Relaxed crystal structures

CuFe3O6 (Ia-3), relaxed in HSE06:
{"group": "Ia-3", "cell": {"a": 9.334}, "sites": [["Cu", "8b", 0.25, 0.25, 0.25], ["Fe", "24d", 0.464, 0, 0.25], ["O", "48e", 0.3908, 0.1563, 0.3817]]}

Cu3OsO6 (Ia-3), relaxed in r2SCAN+U:
{"group": "Ia-3", "cell": {"a": 9.503}, "sites": [["Os", "8b", 0.25, 0.25, 0.25], ["Cu", "24d", 0.4704, 0, 0.25], ["O", "48e", 0.3622, 0.177, 0.3997]]}
